Relaxed surfaces of CuZn3Ni4 (I4/mmm)

Miller indices refer to the conventional cell with roughly a = 5.3 Å, c = 6.4 Å. A slab's termination, or an adsorbate's site, needn't be the most stable one. Unless it was free, the lattice is the bulk crystal's, which may come from another functional.

A (101) slab (3 Cu, 12 Ni and 9 Zn atoms), relaxed in RPBE with the first 12 atoms held:
24
Lattice="5.0826 0 0 2.1828 4.59 0 0 0 24.6614" pbc="T T F"
Zn 3.677 2.323 5.697
Cu 0.053 0.033 5.822
Ni 2.602 0.029 5.923
Ni 1.144 2.337 5.923
Ni 3.99 0.93 7.899
Ni 2.554 3.204 7.899
Zn 5.075 3.206 7.95
Zn 1.442 0.911 7.954
Cu 2.9 1.832 10.029
Ni 5.441 1.832 10.029
Ni 3.991 4.127 10.029
Zn 6.533 4.127 10.029
Ni 3.256 0.454 12.109
Ni 1.808 2.745 12.109
Zn 0.707 0.447 12.154
Zn 4.345 2.745 12.157
Zn 2.195 1.387 14.196
Cu 5.816 3.674 14.198
Ni 4.715 1.369 14.276
Ni 3.261 3.67 14.276
Ni 6.127 2.255 16.225
Ni 4.668 4.565 16.225
Zn 7.202 4.55 16.436
Zn 3.595 2.271 16.474

A (101) slab with H added as an adsorbate (9 Cu, 1 H, 36 Ni and 27 Zn atoms), relaxed in RPBE with the first 36 atoms held:
73
Lattice="7.2655 4.59 0 -0.7169 9.18 0 0 0 24.6614" pbc="T T F"
Zn 3.576 2.259 5.691
Zn 2.1 4.538 5.732
Zn 7.183 4.538 5.732
Zn 0.677 6.849 5.691
Zn 5.759 6.849 5.691
Zn 4.283 9.128 5.732
Ni 1.024 2.241 5.931
Ni 4.647 4.552 5.931
Ni 3.207 6.831 5.931
Ni 1.747 9.142 5.931
Ni 6.829 9.142 5.931
Ni 5.39 11.421 5.931
Ni 3.254 3.666 7.898
Ni 1.808 5.954 7.898
Ni 6.891 5.954 7.898
Ni 0.354 8.256 7.898
Ni 5.437 8.256 7.898
Ni 3.991 10.544 7.898
Zn 2.185 1.38 7.954
Cu 0.723 3.668 7.951
Cu 5.805 3.668 7.951
Zn 4.368 5.97 7.954
Cu 2.906 8.258 7.951
Zn 6.551 10.56 7.954
Zn 0.717 0.453 10.029
Ni 1.808 2.748 10.029
Zn 4.35 2.748 10.029
Ni 0.358 5.043 10.029
Zn 2.9 5.043 10.029
Ni 5.441 5.043 10.029
Zn 1.45 7.338 10.029
Ni 3.991 7.338 10.029
Zn 6.533 7.338 10.029
Ni 2.541 9.633 10.029
Zn 5.083 9.633 10.029
Ni 6.174 11.928 10.029
Ni 0.365 1.842 12.115
Cu 2.911 1.839 12.149
Ni 4.001 4.13 12.107
Cu 0.01 6.429 12.147
Ni 2.544 6.435 12.117
Cu 5.093 6.428 12.147
Ni 1.103 8.718 12.115
Ni 6.188 8.714 12.117
Ni 4.731 11.02 12.107
Zn 1.465 4.139 12.156
Zn 6.55 4.138 12.152
Zn 3.65 8.726 12.156
Zn 1.447 0.914 14.202
Zn 0.001 3.189 14.219
Zn 5.069 3.202 14.193
Zn 3.62 5.504 14.189
Zn 2.164 7.811 14.219
Zn 5.808 10.086 14.189
Ni 2.554 3.208 14.272
Ni 1.089 5.526 14.271
Ni 6.175 5.511 14.273
Ni -0.354 7.8 14.273
Ni 4.741 7.79 14.271
Ni 3.277 10.109 14.272
Ni -0.304 4.603 16.221
Ni 4.768 4.61 16.214
Ni 3.309 6.928 16.221
Ni 5.494 11.506 16.214
Ni 1.139 2.308 16.295
Cu 2.223 4.619 16.337
Ni 1.856 9.217 16.295
Cu 4.409 9.204 16.337
Cu 0.032 0.02 16.393
Zn 3.677 2.323 16.463
Zn 0.763 6.9 16.471
Zn 5.842 6.906 16.471
H 1.4 0.884 17.176

A (101) slab with H added as an adsorbate (9 Cu, 1 H, 36 Ni and 27 Zn atoms), relaxed in RPBE with the first 36 atoms held:
73
Lattice="7.2655 4.59 0 -0.7169 9.18 0 0 0 24.6614" pbc="T T F"
Zn 3.677 2.323 5.697
Zn 0.778 6.913 5.697
Zn 5.86 6.913 5.697
Cu 0.053 0.033 5.822
Cu 2.236 4.623 5.822
Cu 4.419 9.213 5.822
Ni 1.144 2.337 5.923
Ni -0.298 4.619 5.923
Ni 4.784 4.619 5.923
Ni 3.327 6.927 5.923
Ni 1.885 9.209 5.923
Ni 5.509 11.517 5.923
Zn -0.007 3.206 7.95
Ni 2.554 3.204 7.899
Zn 5.075 3.206 7.95
Ni 1.091 5.52 7.899
Ni 6.173 5.52 7.899
Ni -0.346 7.794 7.899
Zn 2.176 7.796 7.95
Ni 4.737 7.794 7.899
Ni 3.273 10.11 7.899
Zn 1.442 0.911 7.954
Zn 3.625 5.501 7.954
Zn 5.808 10.091 7.954
Ni 0.358 1.832 10.029
Cu 2.9 1.832 10.029
Zn 1.45 4.127 10.029
Ni 3.991 4.127 10.029
Zn 6.533 4.127 10.029
Cu 0 6.422 10.029
Ni 2.541 6.422 10.029
Cu 5.083 6.422 10.029
Ni 1.091 8.717 10.029
Zn 3.633 8.717 10.029
Ni 6.174 8.717 10.029
Ni 4.724 11.012 10.029
Ni 1.788 2.744 12.112
Ni 0.341 5.034 12.107
Ni 5.427 5.029 12.112
Ni 3.973 7.327 12.106
Ni 2.521 9.624 12.106
Ni 6.157 11.918 12.107
Zn 0.694 0.44 12.153
Zn 4.328 2.736 12.158
Zn 2.877 5.031 12.153
Zn 1.428 7.326 12.156
Zn 6.511 7.326 12.158
Zn 5.058 9.619 12.157
Zn 2.182 1.39 14.187
Cu 0.713 3.687 14.212
Zn 4.372 5.968 14.187
Cu 2.906 8.261 14.196
Zn 6.544 10.559 14.194
Cu 5.099 12.835 14.212
Ni 3.253 3.669 14.274
Ni 1.803 5.957 14.276
Ni 6.89 5.956 14.274
Ni 0.352 8.255 14.276
Ni 5.433 8.252 14.28
Ni 3.983 10.546 14.28
Ni 1.048 2.274 16.216
Ni 4.683 4.566 16.215
Ni 3.25 6.843 16.215
Ni 1.772 9.182 16.215
Ni 6.851 9.196 16.274
Ni 5.444 11.424 16.274
Zn 2.136 4.555 16.44
Zn 7.21 4.569 16.44
Zn 4.291 9.137 16.428
Zn 3.608 2.284 16.478
Zn 0.746 6.897 16.471
Zn 5.791 6.873 16.479
H 6.406 10.473 17.246

A (101) slab with H added as an adsorbate (9 Cu, 1 H, 36 Ni and 27 Zn atoms), relaxed in RPBE with the first 36 atoms held:
73
Lattice="7.2655 4.59 0 -0.7169 9.18 0 0 0 24.6614" pbc="T T F"
Zn 3.576 2.259 5.691
Zn 2.1 4.538 5.732
Zn 7.183 4.538 5.732
Zn 0.677 6.849 5.691
Zn 5.759 6.849 5.691
Zn 4.283 9.128 5.732
Ni 1.024 2.241 5.931
Ni 4.647 4.552 5.931
Ni 3.207 6.831 5.931
Ni 1.747 9.142 5.931
Ni 6.829 9.142 5.931
Ni 5.39 11.421 5.931
Ni 3.254 3.666 7.898
Ni 1.808 5.954 7.898
Ni 6.891 5.954 7.898
Ni 0.354 8.256 7.898
Ni 5.437 8.256 7.898
Ni 3.991 10.544 7.898
Zn 2.185 1.38 7.954
Cu 0.723 3.668 7.951
Cu 5.805 3.668 7.951
Zn 4.368 5.97 7.954
Cu 2.906 8.258 7.951
Zn 6.551 10.56 7.954
Zn 0.717 0.453 10.029
Ni 1.808 2.748 10.029
Zn 4.35 2.748 10.029
Ni 0.358 5.043 10.029
Zn 2.9 5.043 10.029
Ni 5.441 5.043 10.029
Zn 1.45 7.338 10.029
Ni 3.991 7.338 10.029
Zn 6.533 7.338 10.029
Ni 2.541 9.633 10.029
Zn 5.083 9.633 10.029
Ni 6.174 11.928 10.029
Cu 2.921 1.846 12.145
Ni 0.374 1.851 12.112
Ni 4.016 4.137 12.113
Cu 0.022 6.435 12.145
Ni 2.561 6.44 12.113
Cu 5.103 6.435 12.147
Ni 1.113 8.726 12.114
Ni 6.198 8.723 12.112
Ni 4.742 11.028 12.114
Zn 1.479 4.145 12.157
Zn 6.562 4.146 12.155
Zn 3.662 8.736 12.155
Zn 1.443 0.925 14.195
Zn 0.012 3.218 14.212
Zn 3.629 5.504 14.201
Zn 2.189 7.81 14.2
Zn 5.821 10.086 14.195
Zn 4.376 12.393 14.2
Ni 2.576 3.212 14.271
Ni 1.107 5.537 14.271
Ni 6.188 5.537 14.275
Ni -0.329 7.795 14.27
Ni 4.758 7.8 14.275
Ni 3.282 10.125 14.27
Ni 4.765 4.606 16.225
Ni 3.307 6.915 16.225
Ni 1.855 9.224 16.219
Ni 5.51 11.484 16.219
Ni 1.125 2.319 16.286
Ni -0.323 4.61 16.286
Cu -0.685 9.192 16.342
Cu 4.39 9.203 16.342
Cu 2.229 4.619 16.39
Zn 0.77 6.921 16.473
Zn 5.83 6.894 16.472
Zn 2.964 11.493 16.473
H 0.78 3.704 17.133

A (101) slab with CO added as an adsorbate (1 C, 9 Cu, 36 Ni, 1 O and 27 Zn atoms), relaxed in RPBE with the first 36 atoms held:
74
Lattice="7.2655 4.59 0 -0.7169 9.18 0 0 0 24.6614" pbc="T T F"
Zn 3.576 2.259 5.691
Zn 2.1 4.538 5.732
Zn 7.183 4.538 5.732
Zn 0.677 6.849 5.691
Zn 5.759 6.849 5.691
Zn 4.283 9.128 5.732
Ni 1.024 2.241 5.931
Ni 4.647 4.552 5.931
Ni 3.207 6.831 5.931
Ni 1.747 9.142 5.931
Ni 6.829 9.142 5.931
Ni 5.39 11.421 5.931
Ni 3.254 3.666 7.898
Ni 1.808 5.954 7.898
Ni 6.891 5.954 7.898
Ni 0.354 8.256 7.898
Ni 5.437 8.256 7.898
Ni 3.991 10.544 7.898
Zn 2.185 1.38 7.954
Cu 0.723 3.668 7.951
Cu 5.805 3.668 7.951
Zn 4.368 5.97 7.954
Cu 2.906 8.258 7.951
Zn 6.551 10.56 7.954
Zn 0.717 0.453 10.029
Ni 1.808 2.748 10.029
Zn 4.35 2.748 10.029
Ni 0.358 5.043 10.029
Zn 2.9 5.043 10.029
Ni 5.441 5.043 10.029
Zn 1.45 7.338 10.029
Ni 3.991 7.338 10.029
Zn 6.533 7.338 10.029
Ni 2.541 9.633 10.029
Zn 5.083 9.633 10.029
Ni 6.174 11.928 10.029
Ni 0.365 1.844 12.115
Cu 2.91 1.839 12.147
Ni 4.003 4.129 12.106
Zn 6.552 4.139 12.148
Cu 0.01 6.428 12.145
Ni 2.542 6.439 12.117
Cu 5.092 6.428 12.145
Ni 1.105 8.718 12.115
Ni 6.189 8.711 12.117
Ni 4.731 11.022 12.106
Zn 1.467 4.139 12.156
Zn 3.651 8.728 12.157
Zn 1.444 0.913 14.2
Zn 0.002 3.185 14.224
Zn 5.072 3.205 14.19
Zn 3.612 5.505 14.18
Zn 2.16 7.815 14.224
Zn 5.805 10.079 14.18
Ni 2.549 3.2 14.278
Ni 1.084 5.522 14.269
Ni 6.175 5.514 14.268
Ni -0.351 7.799 14.269
Ni 4.735 7.788 14.27
Ni 3.267 10.109 14.278
Ni -0.322 4.593 16.223
Ni 4.745 4.622 16.204
Ni 3.292 6.918 16.223
Ni 5.494 11.481 16.204
Cu 2.205 4.61 16.338
Cu 4.393 9.192 16.338
Ni 1.145 2.264 16.361
Zn 3.705 2.341 16.441
Cu 7.262 4.588 16.38
Ni 1.819 9.242 16.36
Zn 0.758 6.882 16.465
Zn 5.823 6.91 16.465
C 1.496 0.947 17.709
O 0.733 10.093 18.897

A (101) slab with CO added as an adsorbate (1 C, 9 Cu, 36 Ni, 1 O and 27 Zn atoms), relaxed in RPBE with the first 36 atoms held:
74
Lattice="7.2655 4.59 0 -0.7169 9.18 0 0 0 24.6614" pbc="T T F"
Zn 3.677 2.323 5.697
Zn 0.778 6.913 5.697
Zn 5.86 6.913 5.697
Cu 0.053 0.033 5.822
Cu 2.236 4.623 5.822
Cu 4.419 9.213 5.822
Ni 1.144 2.337 5.923
Ni -0.298 4.619 5.923
Ni 4.784 4.619 5.923
Ni 3.327 6.927 5.923
Ni 1.885 9.209 5.923
Ni 5.509 11.517 5.923
Zn -0.007 3.206 7.95
Ni 2.554 3.204 7.899
Zn 5.075 3.206 7.95
Ni 1.091 5.52 7.899
Ni 6.173 5.52 7.899
Ni -0.346 7.794 7.899
Zn 2.176 7.796 7.95
Ni 4.737 7.794 7.899
Ni 3.273 10.11 7.899
Zn 1.442 0.911 7.954
Zn 3.625 5.501 7.954
Zn 5.808 10.091 7.954
Ni 0.358 1.832 10.029
Cu 2.9 1.832 10.029
Zn 1.45 4.127 10.029
Ni 3.991 4.127 10.029
Zn 6.533 4.127 10.029
Cu 0 6.422 10.029
Ni 2.541 6.422 10.029
Cu 5.083 6.422 10.029
Ni 1.091 8.717 10.029
Zn 3.633 8.717 10.029
Ni 6.174 8.717 10.029
Ni 4.724 11.012 10.029
Ni 1.794 2.742 12.11
Ni 0.357 5.023 12.112
Zn 2.887 5.038 12.144
Ni 5.429 5.032 12.107
Ni 3.972 7.346 12.112
Ni 2.53 9.623 12.11
Zn 5.072 9.624 12.144
Ni 6.158 11.922 12.107
Zn 0.701 0.443 12.157
Zn 4.331 2.736 12.151
Zn 1.43 7.328 12.162
Zn 6.514 7.325 12.162
Zn 2.19 1.384 14.199
Cu 0.743 3.644 14.229
Cu 5.804 3.667 14.197
Zn 4.376 6 14.17
Cu 2.893 8.287 14.229
Zn 6.58 10.556 14.17
Ni 3.251 3.679 14.261
Ni 1.823 5.956 14.275
Ni 6.897 5.954 14.29
Ni 0.356 8.263 14.29
Ni 5.444 8.269 14.275
Ni 4.001 10.537 14.261
Ni 4.679 4.657 16.201
Ni 3.265 6.877 16.22
Ni 6.894 9.176 16.22
Ni 5.497 11.407 16.201
Ni 1.135 2.219 16.355
Zn 3.748 2.368 16.399
Zn 7.153 4.52 16.396
Zn 2.147 4.58 16.446
Zn 4.341 9.153 16.446
Ni 1.774 9.253 16.355
Zn 0.754 6.886 16.483
Zn 5.824 6.905 16.483
C 1.863 1.178 17.772
O 1.851 1.169 18.957

A (101) slab with CO added as an adsorbate (1 C, 9 Cu, 36 Ni, 1 O and 27 Zn atoms), relaxed in RPBE with the first 36 atoms held:
74
Lattice="7.2655 4.59 0 -0.7169 9.18 0 0 0 24.6614" pbc="T T F"
Zn 3.576 2.259 5.691
Zn 2.1 4.538 5.732
Zn 7.183 4.538 5.732
Zn 0.677 6.849 5.691
Zn 5.759 6.849 5.691
Zn 4.283 9.128 5.732
Ni 1.024 2.241 5.931
Ni 4.647 4.552 5.931
Ni 3.207 6.831 5.931
Ni 1.747 9.142 5.931
Ni 6.829 9.142 5.931
Ni 5.39 11.421 5.931
Ni 3.254 3.666 7.898
Ni 1.808 5.954 7.898
Ni 6.891 5.954 7.898
Ni 0.354 8.256 7.898
Ni 5.437 8.256 7.898
Ni 3.991 10.544 7.898
Zn 2.185 1.38 7.954
Cu 0.723 3.668 7.951
Cu 5.805 3.668 7.951
Zn 4.368 5.97 7.954
Cu 2.906 8.258 7.951
Zn 6.551 10.56 7.954
Zn 0.717 0.453 10.029
Ni 1.808 2.748 10.029
Zn 4.35 2.748 10.029
Ni 0.358 5.043 10.029
Zn 2.9 5.043 10.029
Ni 5.441 5.043 10.029
Zn 1.45 7.338 10.029
Ni 3.991 7.338 10.029
Zn 6.533 7.338 10.029
Ni 2.541 9.633 10.029
Zn 5.083 9.633 10.029
Ni 6.174 11.928 10.029
Ni 0.374 1.838 12.115
Ni 4.004 4.128 12.106
Zn 6.553 4.14 12.15
Cu 0.011 6.431 12.14
Ni 2.545 6.444 12.119
Cu 5.097 6.43 12.147
Ni 1.106 8.72 12.118
Ni 6.186 8.718 12.109
Cu 2.199 11.016 12.148
Ni 4.732 11.022 12.11
Zn 1.47 4.141 12.151
Zn 3.65 8.731 12.159
Zn -0.004 3.203 14.192
Zn 3.624 5.504 14.181
Zn 2.175 7.82 14.238
Zn 0.736 10.086 14.22
Zn 5.807 10.089 14.186
Zn 4.359 12.384 14.19
Ni 2.558 3.202 14.267
Ni 1.098 5.53 14.257
Ni 6.184 5.523 14.268
Ni -0.337 7.8 14.266
Ni 4.739 7.796 14.272
Ni 3.259 10.102 14.297
Ni 1.127 2.36 16.231
Ni -0.297 4.606 16.217
Ni 4.775 4.622 16.212
Ni 3.347 6.901 16.226
Ni 5.501 11.504 16.209
Cu 0.023 0.035 16.342
Cu 2.235 4.625 16.332
Cu 4.437 9.195 16.344
Zn 3.686 2.349 16.448
Zn 0.77 6.876 16.433
Ni 1.879 9.231 16.42
Zn 5.862 6.91 16.473
C 1.55 9.31 18.147
O 1.392 9.369 19.296
